Relaxed structures from a DFT study of interstitial F at the coincidence interface of Si-terminated CoSi2(111) with Ru(0001)

They can include metastable forms and reference structures, such as a clean host or a free molecule. Learned potentials proposed many of the starting structures, and made any amorphous part.

A periodic cell (Co35FRu52Si70), relaxed in r2SCAN with the first 34 atoms held:
158
Lattice="9.3964 3.255 0 -7.5171 6.51 0 5.6379 -1.085 23.7908" pbc="T T T"
Ru 3.912 2.855 18.976
Ru 2.38 4.944 18.976
Ru 4.955 5.226 18.976
Ru 8.289 0.727 19.127
Ru 1.214 2.445 19.085
Ru 6.659 3.095 19.085
Ru 12.126 3.571 19.127
Ru 7.745 5.472 19.127
Ru 3.374 7.486 19.085
Ru 5.478 0.576 19.239
Ru -0.377 4.727 19.239
Ru 6.146 7.722 19.239
Ru 9.387 3.257 19.702
Si 7.393 1.989 21.032
Si 11.482 2.164 21.032
Si -1.889 5.427 21.043
Si 9.285 5.617 21.032
Si 3.792 1.95 21.06
Si 1.656 5.5 21.06
Si 5.798 5.575 21.06
Co 3.749 4.342 21.362
Co 9.461 1.158 21.522
Co 7.531 4.242 21.522
Co 11.167 4.371 21.522
Co 5.596 1.034 21.928
Co -0.04 4.396 21.928
Co 5.69 7.596 21.928
Si 1.897 3.27 22.482
Si 5.603 3.274 22.482
Si 9.387 3.257 22.494
Si 3.747 6.482 22.482
Si 7.528 0.05 22.628
Si 13.093 3.25 22.628
Si 7.539 6.47 22.628
Si -1.89 5.418 0.116
Si 3.772 2.175 0.162
Si 1.87 5.395 0.166
Si 5.608 5.426 0.164
Si -0.012 2.162 0.359
Si -5.646 5.416 0.358
Si -0.004 8.669 0.358
Co -3.724 4.312 0.958
Co 3.75 4.327 0.951
Co -0.026 4.376 0.964
Co -1.918 7.553 0.961
Co 1.911 1.099 1.062
Co 7.468 4.351 1.067
Co 1.873 7.536 1.07
Si 5.598 3.22 1.761
Si 9.388 3.242 1.8
Si -1.876 3.266 1.797
Si 1.863 3.283 1.756
Si -3.751 6.465 1.772
Si -0.038 6.497 1.799
Si 3.784 6.478 1.772
Si 1.881 1.059 3.335
Si -3.765 4.299 3.279
Si -0.016 4.324 3.288
Si 3.751 4.321 3.269
Si 7.514 4.327 3.342
Si -1.881 7.571 3.282
Si 1.873 7.565 3.346
Co 1.871 3.245 4.038
Co 5.627 3.246 4.049
Co -3.746 6.458 4.046
Co -1.894 3.239 4.089
Co 9.392 3.232 4.078
Co -0.01 6.479 4.092
Co 3.753 6.468 4.065
Si 3.752 2.13 4.755
Si 7.508 2.144 4.797
Si -0.011 2.153 4.804
Si 3.76 8.649 4.796
Si -1.877 5.391 4.866
Si 1.868 5.392 4.859
Si 5.631 5.403 4.867
Si 1.874 3.194 6.315
Si 5.643 3.225 6.325
Si 9.386 3.228 6.347
Si -3.731 6.409 6.316
Si 3.742 6.491 6.335
Si -1.925 3.235 6.376
Si 0.013 6.439 6.373
Co 3.784 2.055 7.027
Co 7.48 2.118 7.085
Co -0.02 2.2 7.095
Co 3.795 8.623 7.087
Co 1.893 5.339 7.217
Co -1.869 5.375 7.203
Co 5.581 5.41 7.236
Si 3.755 4.27 7.604
Si 1.833 1.058 7.758
Si 7.506 4.307 7.812
Si 1.878 7.565 7.815
Si 5.653 1.021 7.91
Si 0.009 4.346 8.026
Si 5.657 7.573 8.015
Si 3.738 1.707 9.266
Si 7.431 2.135 9.313
Si -0.069 2.222 9.325
Si 3.818 8.681 9.316
F 3.867 3.425 9.459
Si -1.866 5.411 9.462
Si 1.901 5.513 9.525
Si 5.574 5.531 9.568
Co 1.758 1.064 10.014
Co 7.502 4.307 10.042
Co 1.871 7.767 10.032
Co 5.527 0.966 10.47
Co -0.033 4.473 10.478
Co 5.75 7.654 10.498
Co 3.702 4.725 10.874
Si 9.342 3.306 11.001
Si 7.603 6.346 10.956
Si 0.133 6.727 10.96
Si 3.658 6.939 11.037
Si 3.437 0.046 11.06
Si 1.511 2.97 11.102
Si 6.072 3.068 11.146
Ru -1.889 5.439 12.382
Ru 1.363 0.96 12.745
Ru 2.016 8.115 12.748
Ru 7.867 3.973 12.774
Ru 4.143 1.239 12.93
Ru 6.75 1.399 12.895
Ru -0.29 3.229 12.883
Ru 0.839 5.601 12.923
Ru 6.293 6.248 12.926
Ru 4.776 8.37 12.9
Ru 2.552 3.476 13.043
Ru 5.1 3.765 13.05
Ru 3.579 5.855 13.077
Ru 2.746 0.259 14.935
Ru 9.385 3.267 14.886
Ru 7.795 5.523 14.938
Ru 0.717 7.272 14.938
Ru 5.502 0.458 14.975
Ru 1.118 2.456 14.952
Ru 3.921 2.711 15.05
Ru 6.703 3.011 14.964
Ru -0.491 4.775 14.972
Ru 2.238 5.019 15.05
Ru 3.42 7.596 14.974
Ru 6.243 7.815 14.97
Ru 5.09 5.33 15.054
Ru 2.411 3.376 16.976
Ru 5.256 3.679 16.977
Ru 10.656 4.135 17.048
Ru 3.575 5.991 16.977
Ru 4.074 1.125 17.069
Ru 6.794 1.424 17.087
Ru 9.505 1.735 17.059
Ru -0.302 3.17 17.086
Ru 7.996 3.925 17.051
Ru -1.888 5.431 17.135
Ru 0.792 5.678 17.066
Ru 6.381 6.244 17.067
Ru 4.759 8.447 17.089

A slab (Co35FRu52Si70), relaxed in r2SCAN with the first 34 atoms held:
158
Lattice="9.3964 3.255 0 -7.5171 6.51 0 0 0 34.78" pbc="T T F"
Ru 3.912 2.855 12.574
Ru 2.38 4.944 12.574
Ru 4.955 5.226 12.574
Ru -1.651 2.217 12.725
Ru 1.214 2.445 12.683
Ru 6.659 3.095 12.683
Ru -4.788 6.826 12.725
Ru 0.772 7.237 12.725
Ru 3.374 7.486 12.683
Ru -3.25 4.467 12.837
Ru -0.377 4.727 12.837
Ru -2.039 7.086 12.837
Ru 9.387 3.257 13.3
Si -0.111 2.362 14.631
Si -5.432 5.419 14.631
Si -1.889 5.427 14.641
Si -0.124 8.499 14.631
Si 3.792 1.951 14.658
Si 1.656 5.5 14.658
Si 5.798 5.575 14.658
Co 3.749 4.342 14.96
Co 1.771 1.116 15.12
Co 7.531 4.242 15.12
Co 1.944 7.668 15.12
Co -3.706 4.341 15.526
Co -0.04 4.396 15.526
Co -1.921 7.544 15.526
Si 1.897 3.27 16.08
Si 5.603 3.274 16.08
Si 9.387 3.257 16.092
Si 3.747 6.482 16.08
Si -1.857 3.215 16.226
Si -3.821 6.505 16.226
Si 0.011 6.56 16.226
Ru 1.297 0.908 6.504
Ru -3.038 2.942 6.517
Ru -0.306 3.17 6.519
Ru 2.449 3.412 6.503
Ru 5.207 3.676 6.503
Ru 7.95 3.931 6.504
Ru -4.63 5.183 6.52
Ru -1.886 5.425 6.522
Ru 0.841 5.671 6.517
Ru 3.6 5.933 6.503
Ru -3.462 7.665 6.516
Ru -0.722 7.922 6.518
Ru 2.006 8.181 6.504
Ru -1.592 2.255 8.539
Ru 1.123 2.482 8.517
Ru 3.912 2.736 8.513
Ru 6.674 2.993 8.517
Ru 9.387 3.256 8.533
Ru 2.28 5.003 8.514
Ru 5.059 5.282 8.514
Ru -4.779 6.754 8.539
Ru 0.709 7.266 8.539
Ru 3.455 7.546 8.518
Ru -3.184 4.534 8.562
Ru -0.466 4.75 8.562
Ru -2.012 6.995 8.561
Ru 2.43 3.393 10.542
Ru 5.231 3.674 10.542
Ru 3.588 5.96 10.542
Ru -3.04 2.961 10.634
Ru 0.824 5.664 10.634
Ru -3.448 7.659 10.634
Ru 1.266 0.893 10.66
Ru -0.296 3.168 10.681
Ru 7.978 3.916 10.661
Ru -4.642 5.178 10.681
Ru -1.888 5.428 10.722
Ru -0.728 7.937 10.682
Ru 2.003 8.217 10.661
Si 3.748 4.343 17.513
Si 1.847 1.098 17.562
Si 7.508 4.321 17.562
Si 1.888 7.612 17.561
Si -3.769 4.339 17.752
Si -0.008 4.346 17.753
Si -1.894 7.6 17.752
Co 1.916 3.244 18.366
Co 5.615 3.306 18.369
Co 9.385 3.258 18.358
Co 3.712 6.479 18.369
Co -1.885 3.214 18.471
Co -3.812 6.531 18.474
Co 0.027 6.54 18.474
Si 0.026 2.158 19.189
Si 3.766 2.193 19.207
Si -5.68 5.403 19.183
Si -1.89 5.427 19.216
Si 1.878 5.399 19.205
Si 5.601 5.434 19.206
Si -0.017 8.721 19.185
Si 1.877 3.251 20.7
Si 5.626 3.268 20.705
Si 9.384 3.26 20.688
Si 3.739 6.507 20.704
Si -1.888 3.256 20.755
Si -3.772 6.512 20.76
Si -0.009 6.516 20.76
Co 0.001 2.166 21.482
Co 3.754 2.176 21.501
Co -5.662 5.421 21.479
Co -1.887 5.427 21.508
Co 1.868 5.414 21.499
Co 5.619 5.431 21.5
Co -0.013 8.699 21.483
Si 1.871 1.081 22.245
Si -3.778 4.345 22.244
Si 3.747 4.34 22.245
Si 7.508 4.348 22.245
Si 1.859 7.594 22.237
Si -0.01 4.331 22.253
Si -1.886 7.601 22.254
Si -0.008 2.167 23.784
Si 3.753 2.169 23.801
Si -5.659 5.421 23.785
Si -1.892 5.427 23.804
Si 1.868 5.416 23.797
Si 5.626 5.43 23.798
Si -0.014 8.682 23.789
Co -3.779 4.348 24.547
Co 3.755 4.339 24.547
Co 1.859 7.584 24.54
Co 1.872 1.079 24.553
Co -0.013 4.335 24.562
Co 7.506 4.342 24.554
Co -1.887 7.595 24.562
Si 1.868 3.247 25.302
Si -1.892 3.253 25.309
Si 5.632 3.253 25.332
Si 9.386 3.252 25.296
Si -3.766 6.509 25.339
Si -0.012 6.503 25.34
Si 3.745 6.508 25.322
Si -3.783 4.346 26.843
Si 3.759 4.345 26.845
Si 1.864 7.577 26.839
Si 1.866 1.084 26.873
Si -0.015 4.335 26.879
Si 7.508 4.34 26.875
Si -1.891 7.592 26.861
Co -1.904 3.256 27.57
Co 1.878 3.259 27.562
Co 5.626 3.252 27.62
Co -3.77 6.507 27.628
Co -0.012 6.507 27.63
Co 3.745 6.507 27.608
Co 1.87 9.748 27.557
Si -0.011 2.164 28.332
Si 3.742 2.173 28.252
Si -5.656 5.417 28.252
Si -1.894 5.414 28.259
Si 1.873 5.42 28.253
Si 5.623 5.429 28.253
Si -0.003 8.68 28.252
F -0.005 2.16 29.939

A slab (Co35FRu52Si70), relaxed in r2SCAN with the first 34 atoms held:
158
Lattice="9.3964 3.255 0 -7.5171 6.51 0 0 0 34.78" pbc="T T F"
Ru 3.912 2.855 12.574
Ru 2.38 4.944 12.574
Ru 4.955 5.226 12.574
Ru -1.651 2.217 12.725
Ru 1.214 2.445 12.683
Ru 6.659 3.095 12.683
Ru -4.788 6.826 12.725
Ru 0.772 7.237 12.725
Ru 3.374 7.486 12.683
Ru -3.25 4.467 12.837
Ru -0.377 4.727 12.837
Ru -2.039 7.086 12.837
Ru 9.387 3.257 13.3
Si -0.111 2.362 14.631
Si -5.432 5.419 14.631
Si -1.889 5.427 14.641
Si -0.124 8.499 14.631
Si 3.792 1.951 14.658
Si 1.656 5.5 14.658
Si 5.798 5.575 14.658
Co 3.749 4.342 14.96
Co 1.771 1.116 15.12
Co 7.531 4.242 15.12
Co 1.944 7.668 15.12
Co -3.706 4.341 15.526
Co -0.04 4.396 15.526
Co -1.921 7.544 15.526
Si 1.897 3.27 16.08
Si 5.603 3.274 16.08
Si 9.387 3.257 16.092
Si 3.747 6.482 16.08
Si -1.857 3.215 16.226
Si -3.821 6.505 16.226
Si 0.011 6.56 16.226
Ru 1.298 0.908 6.505
Ru -3.039 2.942 6.517
Ru -0.306 3.17 6.52
Ru 2.449 3.412 6.503
Ru 5.206 3.676 6.503
Ru 7.95 3.931 6.504
Ru -4.63 5.182 6.52
Ru -1.886 5.425 6.523
Ru 0.841 5.671 6.517
Ru 3.6 5.933 6.504
Ru -3.462 7.665 6.517
Ru -0.721 7.923 6.518
Ru 2.006 8.181 6.504
Ru -1.592 2.255 8.539
Ru 1.123 2.482 8.517
Ru 3.912 2.736 8.513
Ru 6.674 2.993 8.517
Ru 9.388 3.256 8.533
Ru 2.28 5.003 8.514
Ru 5.059 5.282 8.514
Ru -4.779 6.754 8.539
Ru 0.709 7.266 8.539
Ru 3.455 7.546 8.518
Ru -3.184 4.534 8.562
Ru -0.466 4.75 8.562
Ru -2.012 6.995 8.561
Ru 2.43 3.394 10.542
Ru 5.231 3.674 10.542
Ru 3.588 5.96 10.542
Ru -3.04 2.961 10.634
Ru 0.824 5.664 10.634
Ru -3.448 7.659 10.634
Ru 1.266 0.893 10.66
Ru -0.296 3.168 10.681
Ru 7.978 3.916 10.661
Ru -4.642 5.178 10.681
Ru -1.888 5.428 10.723
Ru -0.728 7.937 10.682
Ru 2.003 8.217 10.661
Si 3.75 4.343 17.512
Si 1.848 1.095 17.563
Si 7.509 4.319 17.564
Si 1.889 7.61 17.562
Si -3.765 4.338 17.753
Si -0.009 4.344 17.753
Si -1.892 7.6 17.753
Co 1.917 3.24 18.363
Co 5.614 3.307 18.37
Co 9.386 3.256 18.359
Co 3.715 6.478 18.365
Co -1.885 3.21 18.477
Co -3.809 6.531 18.473
Co 0.027 6.538 18.469
Si 0.029 2.157 19.184
Si 3.766 2.193 19.208
Si -5.677 5.402 19.175
Si -1.888 5.427 19.217
Si 1.88 5.395 19.191
Si 5.6 5.433 19.213
Si -0.018 8.721 19.18
Si -0.009 0.009 20.691
Si 1.878 3.244 20.698
Si 5.622 3.273 20.708
Si -0.011 6.518 20.75
Si 3.751 6.505 20.696
Si -1.886 3.259 20.765
Si -3.759 6.519 20.761
Co 0 2.168 21.482
Co 3.755 2.18 21.504
Co -5.644 5.428 21.468
Co -1.883 5.434 21.512
Co 1.876 5.404 21.477
Co 5.624 5.436 21.516
Co -0.02 8.705 21.477
Si 1.868 7.591 22.15
Si 1.88 1.086 22.264
Si -3.761 4.349 22.264
Si -0.011 4.342 22.257
Si 3.757 4.337 22.266
Si 7.504 4.354 22.277
Si -1.896 7.605 22.267
Si -0.005 2.237 23.77
Si 3.744 2.174 23.813
Si 1.879 5.331 23.762
Si -5.622 5.398 23.763
Si -1.892 5.441 23.811
Si 5.65 5.434 23.822
Si -0.037 8.663 23.773
Co 1.867 7.483 24.404
Co 1.852 1.088 24.596
Co -0.012 4.346 24.584
Co 3.765 4.333 24.581
Co -3.765 4.368 24.579
Co 7.537 4.35 24.617
Co -1.893 7.621 24.587
Si 9.392 3.258 24.918
Si -0.047 6.519 25.329
Si 3.788 6.508 25.321
Si -1.892 3.282 25.388
Si 1.873 3.271 25.393
Si 5.649 3.276 25.384
Si -3.772 6.536 25.382
F 1.903 8.968 26.555
Si 1.874 7.193 26.725
Si 1.877 1.188 26.924
Si -3.795 4.41 26.889
Si -0.008 4.401 26.894
Si 3.767 4.378 26.899
Si -1.879 7.65 26.9
Si 7.536 4.458 26.967
Co 1.877 3.306 27.704
Co 5.675 3.312 27.668
Co -1.907 3.367 27.682
Co -3.798 6.572 27.673
Co 0.012 6.584 27.673
Co 3.731 6.555 27.665
Co 0.035 0.303 28.183
Si 3.8 2.244 28.311
Si -1.893 5.519 28.329
Si 5.628 5.495 28.306
Si 1.866 5.412 28.429
Si -0.051 2.427 28.512
Si -5.551 5.415 28.497
Si -0.057 8.722 28.48

A slab (Co35FRu52Si70), relaxed in r2SCAN with the first 34 atoms held:
158
Lattice="9.3964 3.255 0 -7.5171 6.51 0 0 0 34.78" pbc="T T F"
Ru 3.912 2.855 12.574
Ru 2.38 4.944 12.574
Ru 4.955 5.226 12.574
Ru -1.651 2.217 12.725
Ru 1.214 2.445 12.683
Ru 6.659 3.095 12.683
Ru -4.788 6.826 12.725
Ru 0.772 7.237 12.725
Ru 3.374 7.486 12.683
Ru -3.25 4.467 12.837
Ru -0.377 4.727 12.837
Ru -2.039 7.086 12.837
Ru 9.387 3.257 13.3
Si -0.111 2.362 14.631
Si -5.432 5.419 14.631
Si -1.889 5.427 14.641
Si -0.124 8.499 14.631
Si 3.792 1.951 14.658
Si 1.656 5.5 14.658
Si 5.798 5.575 14.658
Co 3.749 4.342 14.96
Co 1.771 1.116 15.12
Co 7.531 4.242 15.12
Co 1.944 7.668 15.12
Co -3.706 4.341 15.526
Co -0.04 4.396 15.526
Co -1.921 7.544 15.526
Si 1.897 3.27 16.08
Si 5.603 3.274 16.08
Si 9.387 3.257 16.092
Si 3.747 6.482 16.08
Si -1.857 3.215 16.226
Si -3.821 6.505 16.226
Si 0.011 6.56 16.226
F 3.745 4.353 4.868
Ru 1.288 0.887 6.503
Ru -3.004 2.967 6.523
Ru -0.325 3.171 6.518
Ru 2.486 3.431 6.506
Ru 5.172 3.7 6.507
Ru 7.974 3.932 6.501
Ru -4.621 5.199 6.518
Ru -1.886 5.424 6.522
Ru 0.799 5.692 6.523
Ru 3.596 5.887 6.505
Ru -3.461 7.624 6.523
Ru -0.712 7.906 6.517
Ru 1.991 8.201 6.502
Ru -1.59 2.257 8.537
Ru 1.126 2.481 8.5
Ru 3.915 2.723 8.524
Ru 6.674 2.997 8.5
Ru 9.387 3.257 8.53
Ru 2.266 5.007 8.524
Ru 5.068 5.292 8.525
Ru -4.778 6.751 8.537
Ru 0.705 7.267 8.537
Ru 3.452 7.543 8.501
Ru -3.186 4.532 8.566
Ru -0.464 4.749 8.566
Ru -2.013 6.998 8.565
Ru 2.428 3.391 10.538
Ru 5.233 3.674 10.539
Ru 3.586 5.962 10.539
Ru -3.039 2.961 10.637
Ru 0.822 5.664 10.638
Ru -3.448 7.658 10.638
Ru 1.268 0.895 10.659
Ru -0.291 3.165 10.682
Ru 7.975 3.916 10.661
Ru -4.648 5.175 10.682
Ru -1.888 5.428 10.727
Ru -0.728 7.943 10.683
Ru 2.004 8.214 10.66
Si 3.748 4.342 17.513
Si 1.848 1.096 17.562
Si 7.508 4.318 17.562
Si 1.888 7.61 17.562
Si -3.768 4.337 17.752
Si -0.008 4.345 17.752
Si -1.894 7.597 17.752
Co 1.916 3.241 18.366
Co 5.615 3.303 18.368
Co 9.385 3.255 18.36
Co 3.712 6.476 18.368
Co -1.885 3.209 18.473
Co -3.812 6.528 18.473
Co 0.027 6.538 18.473
Si 0.027 2.156 19.181
Si 3.766 2.19 19.204
Si -5.679 5.399 19.182
Si -1.89 5.425 19.213
Si 1.878 5.396 19.203
Si 5.6 5.43 19.204
Si -0.018 8.718 19.182
Si 1.877 3.248 20.703
Si 5.627 3.264 20.704
Si 9.386 3.253 20.693
Si 3.739 6.503 20.704
Si -1.89 3.251 20.76
Si -3.772 6.509 20.76
Si -0.01 6.51 20.761
Co 0 2.16 21.475
Co 3.755 2.174 21.496
Co -5.661 5.414 21.476
Co -1.891 5.422 21.503
Co 1.869 5.412 21.495
Co 5.616 5.426 21.497
Co -0.012 8.691 21.477
Si 1.871 1.076 22.241
Si 3.746 4.336 22.25
Si 7.506 4.342 22.242
Si 1.861 7.589 22.242
Si -3.779 4.338 22.25
Si -0.01 4.328 22.25
Si -1.886 7.597 22.25
Si -0.008 2.161 23.785
Si 3.751 2.163 23.798
Si -5.654 5.415 23.786
Si -1.891 5.418 23.801
Si 1.866 5.415 23.798
Si 5.623 5.421 23.799
Si -0.012 8.679 23.786
Co 1.871 1.074 24.544
Co 7.506 4.338 24.545
Co 1.862 7.585 24.545
Co -3.774 4.335 24.552
Co -0.013 4.328 24.551
Co 3.746 4.332 24.551
Co -1.886 7.588 24.552
Si -1.893 3.248 25.341
Si 1.868 3.242 25.334
Si 5.63 3.247 25.334
Si -3.766 6.502 25.34
Si -0.011 6.497 25.341
Si 3.745 6.502 25.334
Si 1.868 9.756 25.326
Si 1.868 1.075 26.848
Si 7.505 4.333 26.849
Si 1.865 7.585 26.849
Si -3.771 4.332 26.853
Si -0.014 4.331 26.853
Si 3.746 4.331 26.855
Si -1.891 7.585 26.853
Co -1.892 3.244 27.628
Co 1.868 3.243 27.62
Co 5.627 3.246 27.619
Co -3.771 6.5 27.627
Co -0.012 6.499 27.629
Co 3.745 6.5 27.619
Co 1.868 9.755 27.612
Si -0.012 2.158 28.275
Si 3.748 2.16 28.276
Si -5.651 5.415 28.274
Si -1.892 5.414 28.282
Si 1.867 5.413 28.277
Si 5.625 5.416 28.276
Si -0.011 8.671 28.275

A slab (Co35FRu52Si70), relaxed in r2SCAN with the first 34 atoms held:
158
Lattice="9.3964 3.255 0 -7.5171 6.51 0 0 0 34.78" pbc="T T F"
Ru 3.912 2.855 12.574
Ru 2.38 4.944 12.574
Ru 4.955 5.226 12.574
Ru -1.651 2.217 12.725
Ru 1.214 2.445 12.683
Ru 6.659 3.095 12.683
Ru -4.788 6.826 12.725
Ru 0.772 7.237 12.725
Ru 3.374 7.486 12.683
Ru -3.25 4.467 12.837
Ru -0.377 4.727 12.837
Ru -2.039 7.086 12.837
Ru 9.387 3.257 13.3
Si -0.111 2.362 14.631
Si -5.432 5.419 14.631
Si -1.889 5.427 14.641
Si -0.124 8.499 14.631
Si 3.792 1.951 14.658
Si 1.656 5.5 14.658
Si 5.798 5.575 14.658
Co 3.749 4.342 14.96
Co 1.771 1.116 15.12
Co 7.531 4.242 15.12
Co 1.944 7.668 15.12
Co -3.706 4.341 15.526
Co -0.04 4.396 15.526
Co -1.921 7.544 15.526
Si 1.897 3.27 16.08
Si 5.603 3.274 16.08
Si 9.387 3.257 16.092
Si 3.747 6.482 16.08
Si -1.857 3.215 16.226
Si -3.821 6.505 16.226
Si 0.011 6.56 16.226
F 0.548 8.845 4.865
Ru 1.341 0.935 6.51
Ru -3.043 2.957 6.516
Ru -0.294 3.179 6.516
Ru 2.45 3.412 6.505
Ru 5.16 3.704 6.508
Ru 7.943 3.892 6.503
Ru -4.601 5.184 6.516
Ru -1.892 5.41 6.521
Ru 0.845 5.626 6.521
Ru 3.613 5.916 6.503
Ru -3.484 7.66 6.515
Ru -0.683 7.939 6.515
Ru 1.977 8.195 6.511
Ru 0.001 0.009 8.542
Ru -1.591 2.254 8.523
Ru 1.122 2.481 8.52
Ru 3.915 2.732 8.516
Ru 6.662 2.995 8.526
Ru 2.281 5.006 8.518
Ru 5.058 5.286 8.513
Ru -4.771 6.752 8.537
Ru -2.008 6.996 8.542
Ru 0.711 7.251 8.547
Ru 3.463 7.548 8.499
Ru -3.182 4.533 8.559
Ru -0.463 4.743 8.559
Ru 2.431 3.393 10.544
Ru 5.23 3.675 10.543
Ru 3.588 5.966 10.543
Ru -3.039 2.959 10.635
Ru 0.822 5.662 10.636
Ru -3.44 7.656 10.638
Ru 1.269 0.892 10.661
Ru -0.299 3.164 10.684
Ru 7.974 3.919 10.655
Ru -4.643 5.178 10.684
Ru -1.886 5.429 10.723
Ru -0.732 7.935 10.677
Ru 2.007 8.212 10.653
Si 3.747 4.344 17.513
Si 1.847 1.098 17.562
Si 7.508 4.32 17.562
Si 1.888 7.613 17.562
Si -3.769 4.339 17.752
Si -0.008 4.347 17.752
Si -1.895 7.6 17.752
Co 1.915 3.244 18.366
Co 5.614 3.306 18.368
Co 9.385 3.258 18.36
Co 3.712 6.479 18.368
Co -1.885 3.212 18.473
Co -3.812 6.531 18.473
Co 0.026 6.541 18.473
Si 0.026 2.159 19.181
Si 3.766 2.193 19.204
Si -5.679 5.403 19.182
Si -1.89 5.428 19.213
Si 1.878 5.4 19.203
Si 5.599 5.434 19.205
Si -0.018 8.721 19.182
Si 1.876 3.254 20.703
Si 5.626 3.269 20.704
Si 9.385 3.259 20.693
Si 3.738 6.508 20.704
Si -1.891 3.257 20.76
Si -3.773 6.514 20.76
Si -0.011 6.516 20.761
Co -0.001 2.166 21.475
Co 3.754 2.18 21.496
Co -5.662 5.42 21.476
Co -1.892 5.428 21.503
Co 1.868 5.418 21.495
Co 5.615 5.431 21.497
Co -0.013 8.697 21.477
Si 1.87 1.082 22.241
Si 3.745 4.342 22.25
Si 7.505 4.348 22.242
Si 1.86 7.595 22.242
Si -3.78 4.344 22.25
Si -0.012 4.334 22.25
Si -1.887 7.603 22.251
Si -0.009 2.169 23.785
Si 3.75 2.171 23.799
Si -5.655 5.423 23.786
Si -1.893 5.426 23.801
Si 1.865 5.422 23.798
Si 5.622 5.428 23.799
Si -0.013 8.686 23.786
Co 1.87 1.082 24.544
Co 7.505 4.346 24.545
Co 1.861 7.593 24.545
Co -3.775 4.343 24.552
Co -0.014 4.336 24.552
Co 3.745 4.34 24.551
Co -1.887 7.596 24.552
Si 1.867 3.25 25.334
Si -1.894 3.256 25.341
Si 5.629 3.255 25.334
Si 9.384 3.253 25.326
Si -3.767 6.509 25.34
Si -0.013 6.505 25.342
Si 3.743 6.51 25.334
Si 1.867 1.084 26.849
Si 7.504 4.342 26.849
Si 1.863 7.594 26.849
Si -3.772 4.341 26.853
Si -0.016 4.34 26.853
Si 3.745 4.34 26.855
Si -1.892 7.594 26.853
Co -1.893 3.253 27.629
Co 1.867 3.252 27.62
Co 5.626 3.255 27.62
Co 9.383 3.253 27.612
Co -3.772 6.509 27.628
Co -0.013 6.508 27.629
Co 3.744 6.508 27.619
Si -0.013 2.167 28.275
Si 3.747 2.168 28.276
Si -5.653 5.423 28.274
Si -1.893 5.423 28.283
Si 1.865 5.422 28.277
Si 5.623 5.424 28.276
Si -0.012 8.679 28.275
